Relaxed structures: Cmce KO(111) on Immm RbO(011)

2 cells of KO(111) on 4 of RbO(011), with [11-2] along [100]; the film is strained by +3.4% and −4.2% in the plane and +0.6% along its normal. The learned potential PET-MAD placed the film on the substrate, for up to three pairs of terminations. DFT then relaxed up to 6 Å on each side of the interface, with the rest of the substrate held and the rest of the film rigid, and the same atoms of each slab alone.

The interface (40 K, 72 O and 32 Rb atoms), relaxed in r2SCAN+rVV10:
144
Lattice="-8.2801 0 0 0 -9.2067 0 0 0 50.4" pbc="T T F"
Rb -4.153 -7.579 7.393
Rb -0.013 -7.579 7.393
Rb -6.223 -2.975 7.393
Rb -2.083 -2.975 7.393
O -4.156 -4.752 7.949
O -0.016 -4.752 7.949
O -6.226 -0.148 7.949
O -2.086 -0.148 7.949
O -6.228 -8.367 9.097
O -2.087 -8.367 9.097
O -4.157 -3.763 9.097
O -0.017 -3.763 9.097
Rb -6.222 -5.559 9.639
Rb -2.082 -5.559 9.639
Rb -4.151 -0.956 9.639
Rb -0.011 -0.956 9.639
Rb -6.21 -8.301 11.96
Rb -2.07 -8.301 11.96
Rb -4.14 -3.698 11.96
Rb 0 -3.698 11.96
O -6.21 -5.503 12.497
O -2.07 -5.503 12.497
O -4.14 -0.9 12.497
O 0 -0.9 12.497
O -4.14 -9.127 13.653
O 0 -9.127 13.653
O -6.21 -4.524 13.653
O -2.07 -4.524 13.653
Rb -4.14 -6.329 14.189
Rb 0 -6.329 14.189
Rb -6.21 -1.726 14.189
Rb -2.07 -1.726 14.189
Rb -4.14 -9.058 16.501
Rb 0 -9.058 16.501
Rb -6.21 -4.454 16.501
Rb -2.07 -4.454 16.501
O -4.14 -6.26 17.038
O 0 -6.26 17.038
O -6.21 -1.656 17.038
O -2.07 -1.656 17.038
O -4.14 -5.28 18.194
O 0 -5.28 18.194
O -6.21 -0.677 18.194
O -2.07 -0.677 18.194
Rb -6.245 -7.093 18.721
Rb -2.083 -7.084 18.728
Rb -8.26 -2.484 18.735
Rb -4.117 -2.457 18.752
Rb -4.287 -5.227 20.969
Rb -6.087 -0.586 21.049
Rb -0.214 -5.208 21.06
Rb -1.899 -0.572 21.056
O -6.466 -7.079 21.557
O -2.313 -6.956 21.648
O -8.116 -2.399 21.566
O -3.898 -2.332 21.638
O -6.453 -6.072 22.666
O -2.369 -5.916 22.745
O -8.02 -1.459 22.74
O -3.97 -1.366 22.799
Rb -5.936 -3.397 23.057
Rb -4.397 -7.805 23.257
Rb -0.5 -7.77 23.481
Rb -1.817 -3.042 23.459
K -6.714 -6.261 25.227
K -6.918 -1.534 25.152
K -3.132 -5.165 25.485
K -3.23 -0.583 25.537
O -5.75 -8.57 25.821
O -5.727 -3.999 25.781
O -0.905 -6.465 26.211
O -0.988 -1.847 26.236
O -2.076 -7.409 26.307
O -2.14 -2.796 26.423
O -5.502 -4.904 26.967
K -8.189 -4.1 26.977
O -5.551 -0.319 26.965
K -8.209 -8.714 27.051
K -4.457 -7.29 27.694
K -4.509 -2.664 27.674
K -1.455 -6.435 28.837
K -1.466 -1.853 28.862
O -0.425 -8.759 29.615
K -6.1 -5.037 29.58
O -0.413 -4.163 29.605
K -6.104 -0.438 29.594
O -3.869 -6.454 30.143
O -3.875 -1.844 30.147
O -5.052 -7.368 30.279
O -5.052 -2.765 30.279
K -2.823 -8.779 30.829
O -0.266 -5.032 30.821
K -2.823 -4.175 30.829
O -0.266 -0.429 30.821
K -7.497 -7.364 31.529
K -7.497 -2.761 31.529
K -4.385 -6.56 32.737
K -4.385 -1.957 32.737
O -3.336 -8.89 33.447
K -0.776 -5.148 33.438
O -3.336 -4.287 33.447
K -0.776 -0.544 33.438
O -6.827 -6.558 33.989
O -6.827 -1.955 33.989
O -8.016 -7.476 34.144
O -8.016 -2.872 34.144
K -5.788 -8.886 34.694
O -3.23 -5.14 34.687
K -5.788 -4.283 34.694
O -3.23 -0.536 34.687
K -2.181 -7.472 35.395
K -2.181 -2.869 35.395
K -7.35 -6.668 36.602
K -7.35 -2.064 36.602
O -6.3 -8.998 37.312
K -3.741 -5.255 37.303
O -6.3 -4.394 37.312
K -3.741 -0.652 37.303
O -1.511 -6.666 37.854
O -1.511 -2.062 37.854
O -2.701 -7.583 38.01
O -2.701 -2.98 38.01
O -6.164 -5.282 38.52
O -6.164 -0.679 38.52
K -0.454 -8.978 38.55
K -0.454 -4.375 38.55
K -5.123 -7.596 39.241
K -5.123 -2.993 39.241
K -2.06 -6.701 40.458
K -2.06 -2.097 40.458
K -6.661 -5.336 41.131
K -6.661 -0.733 41.131
O -1.011 -9.015 41.199
O -1.011 -4.412 41.199
O -4.457 -6.763 41.664
O -4.457 -2.16 41.664
O -5.659 -7.65 41.841
O -5.659 -3.046 41.841
O -0.814 -5.292 42.409
O -0.814 -0.689 42.409
K -3.466 -9.052 42.494
K -3.466 -4.449 42.494
K -8.093 -7.597 43.003
K -8.093 -2.994 43.003

The strained slab of Cmce KO(111) alone (40 K and 40 O atoms), relaxed in r2SCAN+rVV10:
80
Lattice="-8.2801 0 0 0 -9.2067 0 0 0 32" pbc="T T F"
K -6.795 -6.416 7.059
K -6.795 -1.812 7.059
K -3.124 -4.952 7.594
K -3.124 -0.349 7.595
O -5.796 -8.714 7.671
O -5.796 -4.111 7.671
O -0.934 -6.363 8.214
O -0.934 -1.76 8.214
O -2.135 -7.251 8.386
O -2.136 -2.647 8.387
O -5.573 -5.029 8.844
O -5.574 -0.425 8.844
K -8.214 -8.684 8.931
K -8.214 -4.081 8.931
K -4.531 -7.328 9.61
K -4.532 -2.724 9.61
K -1.461 -6.428 10.817
K -1.461 -1.825 10.817
O -0.425 -8.745 11.548
K -6.129 -5.045 11.514
O -0.425 -4.142 11.548
K -6.129 -0.441 11.514
O -3.889 -6.443 12.059
O -3.889 -1.84 12.059
O -5.068 -7.359 12.213
O -5.068 -2.755 12.213
K -2.839 -8.769 12.763
O -0.282 -5.022 12.755
K -2.839 -4.166 12.763
O -0.282 -0.419 12.755
K -7.513 -7.355 13.463
K -7.513 -2.752 13.463
K -4.401 -6.551 14.671
K -4.401 -1.947 14.671
O -3.352 -8.881 15.381
K -0.792 -5.138 15.372
O -3.352 -4.277 15.381
K -0.792 -0.535 15.372
O -6.842 -6.549 15.923
O -6.842 -1.945 15.923
O -8.032 -7.466 16.078
O -8.032 -2.863 16.078
K -5.803 -8.877 16.629
O -3.246 -5.13 16.621
K -5.803 -4.274 16.629
O -3.246 -0.527 16.621
K -2.197 -7.463 17.329
K -2.197 -2.859 17.329
K -7.365 -6.658 18.536
K -7.365 -2.055 18.536
O -6.316 -8.989 19.247
K -3.757 -5.246 19.238
O -6.316 -4.385 19.247
K -3.757 -0.643 19.238
O -1.527 -6.656 19.788
O -1.527 -2.053 19.788
O -2.716 -7.574 19.944
O -2.716 -2.971 19.944
K -0.47 -8.969 20.485
O -6.18 -5.273 20.454
K -0.47 -4.365 20.485
O -6.18 -0.669 20.454
K -5.139 -7.587 21.176
K -5.139 -2.983 21.176
K -2.076 -6.691 22.392
K -2.076 -2.088 22.392
O -1.027 -9.006 23.133
K -6.677 -5.327 23.066
O -1.027 -4.403 23.133
K -6.677 -0.723 23.066
O -4.473 -6.754 23.598
O -4.473 -2.151 23.598
O -5.675 -7.64 23.775
O -5.675 -3.037 23.775
O -0.83 -5.283 24.343
O -0.83 -0.68 24.343
K -3.482 -9.043 24.428
K -3.482 -4.439 24.428
K -8.109 -7.588 24.937
K -8.109 -2.985 24.937
